Relaxed structures: Im-3m Na(100) on Fd-3m ScNi2(111)

6 cells of Na(100) on 5 of ScNi2(111), with [010] along [1-21]; the film is strained by +0.1% and −3.7% in the plane and +2.9% along its normal. The learned potential PET-MAD placed the film on the substrate, for up to three pairs of terminations. DFT then relaxed up to 6 Å on each side of the interface, with the rest of the substrate held and the rest of the film rigid, and the same atoms of each slab alone.

The interface (Na36Ni60Sc30), relaxed in r2SCAN+rVV10:
126
Lattice="0 8.3745 0 -12.0875 -4.1872 0 0 0 35.84" pbc="T T F"
Sc -9.668 -0.005 6.808
Sc -4.833 -0.005 6.808
Sc -12.086 4.183 6.808
Sc -7.251 4.183 6.808
Sc -2.416 4.183 6.808
Ni -12.085 -1.398 7.298
Ni -7.25 -1.398 7.298
Ni -9.667 2.789 7.298
Ni -4.832 2.789 7.298
Ni -2.415 6.976 7.298
Sc -9.666 -2.794 7.874
Sc -12.084 1.393 7.874
Sc -7.248 1.393 7.874
Sc -2.413 1.393 7.874
Sc -4.831 5.581 7.874
Ni -10.877 -0.698 9.244
Ni -8.466 -0.697 9.245
Ni -6.042 -0.698 9.244
Ni -3.631 -0.697 9.245
Ni -9.669 1.389 9.245
Ni -4.834 1.389 9.245
Ni 0.001 1.389 9.245
Ni -10.883 3.49 9.245
Ni -8.46 3.489 9.244
Ni -6.048 3.49 9.245
Ni -3.625 3.489 9.244
Ni -1.213 3.49 9.245
Ni -7.252 5.576 9.245
Ni -2.417 5.576 9.245
Ni -1.207 7.676 9.244
Sc -9.67 -2.792 10.788
Sc -7.253 1.396 10.788
Sc -2.418 1.396 10.788
Sc -4.835 5.583 10.788
Sc 0 5.583 10.788
Ni -9.671 0.001 11.224
Ni -4.836 0.001 11.224
Ni -0.001 0.001 11.224
Ni -7.253 4.188 11.224
Ni -2.418 4.188 11.224
Sc -7.253 -1.395 11.725
Sc -9.67 2.792 11.725
Sc -4.835 2.792 11.725
Sc 0 2.792 11.725
Sc -2.417 6.979 11.725
Ni -10.876 -3.498 13.192
Ni -9.664 -1.4 13.178
Ni -4.837 -1.399 13.175
Ni -10.874 0.688 13.194
Ni -8.457 0.687 13.198
Ni -6.048 0.685 13.198
Ni -3.627 0.692 13.183
Ni -1.207 0.687 13.19
Ni -12.082 2.783 13.2
Ni -7.252 2.786 13.204
Ni -2.413 2.785 13.184
Ni -8.458 4.874 13.195
Ni -6.047 4.876 13.192
Ni -3.627 4.877 13.186
Ni -1.202 4.876 13.193
Sc -7.259 -1.46 14.684
Sc -12.067 -1.429 14.671
Sc -9.648 2.784 14.657
Sc -4.861 2.785 14.652
Sc -2.422 6.958 14.656
Ni -9.669 -2.762 15.14
Ni -2.426 1.395 15.133
Ni -4.835 5.61 15.129
Ni -12.071 1.374 15.162
Ni -7.256 1.372 15.173
Sc -4.852 -0.017 15.745
Sc -2.385 4.159 15.733
Sc -9.657 -0.017 15.774
Sc -0.016 8.34 15.793
Sc -7.246 4.151 15.974
Ni -9.735 4.107 16.903
Ni -4.747 4.108 16.895
Ni -2.479 -0.07 16.961
Ni -3.627 2.061 17.04
Ni -1.193 2.074 17.017
Ni -3.611 6.236 17.041
Ni -1.238 6.242 17.033
Ni -10.9 -2.141 17.064
Ni -8.448 -2.132 17.066
Ni -12.051 -0.06 17.053
Ni -7.247 -0.058 17.067
Ni -10.882 2.069 17.075
Ni -8.495 2.065 17.065
Ni -6.01 2.059 17.059
Ni -6.047 6.259 17.051
Na -9.608 -0.071 18.778
Na -4.801 -0.03 18.782
Na -2.267 4.143 18.791
Na -0.604 -0.005 18.902
Na -5.647 4.223 19.292
Na -9.283 4.273 19.413
Na -7.317 1.718 19.901
Na -7.265 -1.681 20.056
Na -11.643 1.713 20.11
Na -11.727 -1.717 20.208
Na -3.174 6.463 20.642
Na -3.277 1.909 20.69
Na -9.407 -0.005 22.661
Na -9.347 4.16 22.744
Na -5.456 4.19 22.749
Na -5.452 -0.011 22.785
Na -1.084 -0.015 22.769
Na -1.363 4.198 22.842
Na -11.397 -2.103 25.052
Na -7.368 -2.103 25.052
Na -11.397 2.084 25.052
Na -7.368 2.084 25.052
Na -3.339 2.084 25.052
Na -3.339 6.271 25.052
Na -9.392 -0.021 27.19
Na -5.363 -0.021 27.19
Na -1.333 -0.021 27.19
Na -9.392 4.166 27.19
Na -5.363 4.166 27.19
Na -1.333 4.166 27.19
Na -11.405 -2.111 29.36
Na -7.376 -2.111 29.36
Na -11.405 2.076 29.36
Na -7.376 2.076 29.36
Na -3.347 2.076 29.36
Na -3.347 6.263 29.36

The strained slab of Im-3m Na(100) alone (Na36), relaxed in r2SCAN+rVV10:
36
Lattice="0 8.3745 0 -12.0875 -4.1872 0 0 0 24" pbc="T T F"
Na -9.383 -0.016 6.61
Na -5.354 -0.038 6.617
Na -1.344 -0.026 6.624
Na -9.398 4.164 6.615
Na -5.365 4.173 6.605
Na -1.339 4.18 6.607
Na -11.404 -2.106 8.821
Na -7.371 -2.115 8.831
Na -11.408 2.068 8.844
Na -7.374 2.076 8.83
Na -3.349 2.083 8.832
Na -3.345 6.248 8.856
Na -9.383 -0.024 10.954
Na -5.356 -0.014 10.952
Na -1.323 -0.013 10.954
Na -1.325 4.147 10.961
Na -9.393 4.176 10.953
Na -5.373 4.16 10.964
Na -11.398 -2.113 13.087
Na -7.369 -2.113 13.087
Na -11.398 2.075 13.087
Na -7.369 2.075 13.087
Na -3.34 2.075 13.087
Na -3.34 6.262 13.087
Na -9.392 -0.03 15.225
Na -5.363 -0.03 15.225
Na -1.334 -0.03 15.225
Na -9.392 4.157 15.225
Na -5.363 4.157 15.225
Na -1.334 4.157 15.225
Na -11.406 -2.12 17.395
Na -7.377 -2.12 17.395
Na -11.406 2.067 17.395
Na -7.377 2.067 17.395
Na -3.348 2.067 17.395
Na -3.348 6.254 17.395

The interface (Na36Ni60Sc30), relaxed in r2SCAN+rVV10:
126
Lattice="0 8.3745 0 -12.0875 -4.1872 0 0 0 35.84" pbc="T T F"
Ni -10.864 -2.106 6.529
Ni -8.479 -2.106 6.529
Ni -7.254 0.017 6.528
Ni -2.419 0.017 6.528
Ni -10.897 2.081 6.529
Ni -8.446 2.081 6.529
Ni -6.062 2.082 6.529
Ni -3.611 2.081 6.529
Ni -1.227 2.082 6.529
Ni -9.672 4.204 6.528
Ni -4.837 4.204 6.528
Ni -0.002 4.204 6.528
Ni -6.029 6.269 6.529
Ni -3.644 6.269 6.529
Ni -1.194 6.269 6.529
Sc -9.671 -0.003 7.652
Sc -4.836 -0.003 7.652
Sc -7.254 4.185 7.652
Sc -2.419 4.185 7.652
Sc -0.001 8.372 7.652
Ni -7.253 -1.397 8.403
Ni -9.671 2.79 8.403
Ni -4.836 2.79 8.403
Ni -0.001 2.79 8.403
Ni -2.418 6.978 8.403
Sc -9.671 -2.793 8.827
Sc -7.253 1.394 8.827
Sc -2.418 1.394 8.827
Sc -4.835 5.581 8.827
Sc -0.001 5.581 8.827
Ni -12.086 -2.797 10.332
Ni -10.873 -0.696 10.33
Ni -8.464 -0.696 10.333
Ni -6.038 -0.696 10.33
Ni -3.629 -0.696 10.333
Ni -9.668 1.39 10.332
Ni -4.833 1.39 10.332
Ni -10.882 3.491 10.333
Ni -8.456 3.492 10.33
Ni -6.046 3.491 10.333
Ni -3.621 3.492 10.33
Ni -1.212 3.491 10.333
Ni -7.251 5.577 10.332
Ni -2.416 5.577 10.332
Ni -1.203 7.679 10.33
Sc -9.658 -2.793 11.806
Sc -7.254 1.377 11.812
Sc -2.412 1.378 11.811
Sc -4.833 5.587 11.801
Sc -0.008 5.582 11.806
Ni -9.66 -0.004 12.285
Ni -4.834 -0.003 12.287
Ni -7.255 4.18 12.281
Ni -2.413 4.181 12.28
Ni -0.007 8.37 12.284
Sc -12.081 -1.398 12.708
Sc -9.673 2.789 12.71
Sc -4.833 2.79 12.693
Sc -7.246 -1.403 12.775
Sc -2.421 6.972 12.776
Ni -10.871 -3.498 14.256
Ni -9.671 -1.393 14.281
Ni -4.833 -1.399 14.282
Ni -10.877 0.691 14.257
Ni -8.463 0.682 14.299
Ni -6.048 0.684 14.284
Ni -3.612 0.683 14.282
Ni -1.198 0.684 14.3
Ni -12.082 2.795 14.282
Ni -7.249 2.789 14.274
Ni -2.414 2.789 14.272
Ni -8.444 4.886 14.28
Ni -6.046 4.884 14.26
Ni -3.615 4.885 14.261
Ni -1.216 4.885 14.278
Sc -4.829 2.78 15.537
Sc -9.626 2.78 15.571
Sc -0.035 2.78 15.569
Sc -7.296 -1.391 15.712
Sc -2.367 6.985 15.713
Ni -4.829 5.553 16.229
Ni -9.674 -2.797 16.253
Ni -12.073 1.389 16.252
Ni -7.253 1.41 16.319
Ni -2.404 1.41 16.318
Sc -4.83 0.011 16.558
Sc -7.19 4.161 16.647
Sc -2.463 4.162 16.646
Sc -9.768 0.009 16.654
Sc -11.977 4.197 16.653
Na -4.825 2.631 18.747
Na -9.308 2.576 18.81
Na -0.343 2.574 18.809
Na -4.821 5.976 18.938
Na -9.058 -2.402 18.955
Na -0.587 5.971 18.954
Na -7.077 0.274 19.353
Na -2.572 0.274 19.353
Na -6.899 4.167 21.034
Na -2.745 4.163 21.033
Na -10.697 0.087 21.131
Na -11.038 4.288 21.131
Na -4.817 1.829 22.661
Na -4.825 6.593 22.684
Na -8.695 -1.957 22.974
Na -8.748 2.109 23.016
Na -0.896 2.108 23.016
Na -0.95 6.421 22.977
Na -10.865 0.065 25.202
Na -6.836 0.064 25.202
Na -2.807 0.065 25.202
Na -10.865 4.252 25.202
Na -6.836 4.252 25.202
Na -2.807 4.252 25.202
Na -8.86 -2.04 27.34
Na -8.86 2.147 27.34
Na -4.831 2.147 27.34
Na -0.801 2.147 27.34
Na -4.831 6.334 27.34
Na -0.801 6.334 27.34
Na -10.873 0.057 29.51
Na -6.844 0.057 29.51
Na -2.815 0.057 29.51
Na -10.873 4.244 29.51
Na -6.844 4.244 29.51
Na -2.815 4.244 29.51

The interface (Na36Ni60Sc30), relaxed in r2SCAN+rVV10:
126
Lattice="0 8.3745 0 -12.0875 -4.1872 0 0 0 38.4" pbc="T T F"
Ni -12.084 -1.394 7.625
Ni -7.249 -1.394 7.625
Ni -9.666 2.793 7.625
Ni -4.831 2.793 7.625
Ni -2.414 6.981 7.625
Sc -9.665 -2.797 7.999
Sc -12.083 1.39 7.999
Sc -7.248 1.39 7.999
Sc -2.413 1.39 7.999
Sc -4.83 5.577 7.999
Ni -10.877 -0.703 9.505
Ni -8.46 -0.696 9.503
Ni -6.042 -0.703 9.505
Ni -3.625 -0.696 9.503
Ni -9.672 1.394 9.505
Ni -4.837 1.394 9.505
Ni -0.002 1.394 9.505
Ni -10.878 3.492 9.503
Ni -8.459 3.484 9.505
Ni -6.043 3.492 9.503
Ni -3.624 3.484 9.505
Ni -1.208 3.492 9.503
Ni -7.254 5.582 9.505
Ni -2.419 5.582 9.505
Ni -1.207 7.671 9.505
Sc -9.669 -2.796 10.952
Sc -7.252 1.391 10.952
Sc -2.417 1.391 10.952
Sc -4.834 5.579 10.952
Sc 0.001 5.579 10.952
Ni -9.67 -0.001 11.447
Ni -4.835 -0.001 11.447
Ni -7.252 4.186 11.447
Ni -2.417 4.186 11.447
Ni 0 8.373 11.447
Sc -7.252 -1.399 11.908
Sc -9.67 2.788 11.908
Sc -4.835 2.788 11.908
Sc 0 2.788 11.908
Sc -2.417 6.975 11.908
Ni -10.875 -3.489 13.412
Ni -9.671 -1.402 13.413
Ni -4.834 -1.401 13.4
Ni -10.882 0.698 13.408
Ni -8.459 0.699 13.402
Ni -6.05 0.702 13.394
Ni -3.62 0.702 13.397
Ni -1.21 0.699 13.4
Ni -12.084 2.785 13.413
Ni -7.255 2.787 13.398
Ni -2.412 2.787 13.399
Ni -8.468 4.888 13.409
Ni -6.04 4.887 13.404
Ni -3.629 4.887 13.401
Ni -1.2 4.887 13.411
Sc -12.078 -1.401 14.882
Sc -7.256 -1.395 14.866
Sc -9.675 2.786 14.88
Sc -4.832 2.795 14.87
Sc -2.408 6.981 14.866
Ni -9.679 -2.799 15.419
Ni -12.072 1.387 15.418
Ni -7.253 1.401 15.382
Ni -2.409 1.4 15.383
Ni -4.83 5.582 15.392
Sc -4.833 0 15.729
Sc -7.262 4.191 15.745
Sc -2.404 4.193 15.745
Sc -12.086 -4.187 15.767
Sc -9.667 0.001 15.766
Ni -8.431 -2.076 17.319
Ni -6.046 -2.07 17.308
Ni -7.252 -0.013 17.285
Ni -2.403 -0.014 17.289
Ni -8.464 2.108 17.304
Ni -6.022 2.102 17.292
Ni -3.636 2.097 17.291
Ni -1.191 2.108 17.308
Ni -4.826 4.18 17.329
Ni -3.606 6.303 17.311
Ni -1.224 6.295 17.318
Ni -10.879 -2.078 17.367
Ni -10.863 2.111 17.365
Ni -9.637 4.178 17.37
Ni -0.014 4.177 17.369
Sc -4.832 0.015 18.519
Sc -7.128 4.194 18.55
Sc -12.054 -4.172 18.572
Sc -9.684 0.019 18.57
Sc -2.523 4.18 18.551
Na -9.245 -2.542 20.27
Na -4.837 2.546 20.334
Na -9.262 2.572 20.306
Na -0.371 2.579 20.303
Na -4.811 5.85 20.296
Na -0.404 5.83 20.267
Na -7.039 -0.007 21.535
Na -2.602 0.007 21.511
Na -6.956 4.213 22.491
Na -2.684 4.202 22.489
Na -10.629 0.03 22.603
Na -11.103 4.202 22.597
Na -4.821 1.907 24.287
Na -4.813 6.498 24.291
Na -8.768 -2.056 24.568
Na -8.756 2.096 24.572
Na -0.877 2.092 24.568
Na -0.875 6.319 24.57
Na -10.862 0.022 26.76
Na -6.833 0.022 26.76
Na -2.804 0.022 26.76
Na -10.862 4.209 26.76
Na -6.833 4.209 26.76
Na -2.804 4.209 26.76
Na -8.857 -2.083 28.898
Na -8.857 2.105 28.898
Na -4.828 2.105 28.898
Na -0.798 2.105 28.898
Na -4.828 6.292 28.898
Na -0.798 6.292 28.898
Na -10.87 0.014 31.068
Na -6.841 0.014 31.068
Na -2.812 0.014 31.068
Na -10.87 4.202 31.068
Na -6.841 4.201 31.068
Na -2.812 4.201 31.068
